Relaxed surfaces of Zr4RhAg (P4/mmm)

Miller indices refer to the conventional cell with roughly a = 3.3 Å, c = 11.3 Å. A slab's termination, or an adsorbate's site, needn't be the most stable one. Unless it was free, the lattice is the bulk crystal's, which may come from another functional.

A (001) slab (2 Ag, 2 Rh and 8 Zr atoms), relaxed in RPBE:
12
Lattice="3.3246 0 0 0 6.6492 0 0 0 26.4116" pbc="T T F"
Ag 1.662 4.987 7.518
Zr 0 3.345 9.498
Zr 0 6.628 9.498
Zr 1.662 1.662 11.538
Zr 1.662 4.987 11.579
Rh 0 0 13.206
Rh 0 3.325 13.206
Zr 1.662 1.662 14.832
Zr 1.662 4.987 14.873
Zr 0 0.021 16.913
Zr 0 3.304 16.913
Ag 1.662 1.662 18.894

A (001) slab with H added as an adsorbate (4 Ag, 1 H, 4 Rh and 16 Zr atoms), relaxed in RPBE with the first 14 atoms held:
25
Lattice="6.6492 0 0 0 6.6492 0 0 0 26.4116" pbc="T T F"
Ag 1.662 4.987 6.268
Ag 4.987 4.987 6.268
Zr 0 3.345 8.248
Zr 3.325 3.345 8.248
Zr 0 6.628 8.248
Zr 3.325 6.628 8.248
Zr 1.662 1.662 10.288
Zr 4.987 1.662 10.288
Zr 1.662 4.987 10.329
Zr 4.987 4.987 10.329
Rh 0 0 11.956
Rh 3.325 0 11.956
Rh 0 3.325 11.956
Rh 3.325 3.325 11.956
Zr 1.662 1.662 13.568
Zr 4.987 1.662 13.573
Zr 1.662 4.987 13.625
Zr 4.987 4.987 13.608
Zr 3.332 0.028 15.665
Zr 6.642 0.028 15.665
Zr 3.332 3.297 15.665
Zr 6.642 3.297 15.665
H 1.662 4.987 15.75
Ag 1.662 1.662 17.629
Ag 4.987 1.662 17.624

A (001) slab with H added as an adsorbate (4 Ag, 1 H, 4 Rh and 16 Zr atoms), relaxed in RPBE with the first 14 atoms held:
25
Lattice="6.6492 0 0 0 6.6492 0 0 0 26.4116" pbc="T T F"
Ag 1.662 4.987 6.268
Ag 4.987 4.987 6.268
Zr 0 3.345 8.248
Zr 3.325 3.345 8.248
Zr 0 6.628 8.248
Zr 3.325 6.628 8.248
Zr 1.662 1.662 10.288
Zr 4.987 1.662 10.288
Zr 1.662 4.987 10.329
Zr 4.987 4.987 10.329
Rh 0 0 11.956
Rh 3.325 0 11.956
Rh 0 3.325 11.956
Rh 3.325 3.325 11.956
Zr 1.653 1.662 13.59
Zr 4.996 1.662 13.59
Zr 1.654 4.987 13.609
Zr 4.995 4.987 13.609
Zr 3.325 0.008 15.638
Zr 3.325 3.317 15.638
Zr 0 3.403 15.749
Zr 0 6.571 15.749
H 0 4.987 17.073
Ag 1.735 1.662 17.638
Ag 4.914 1.662 17.638
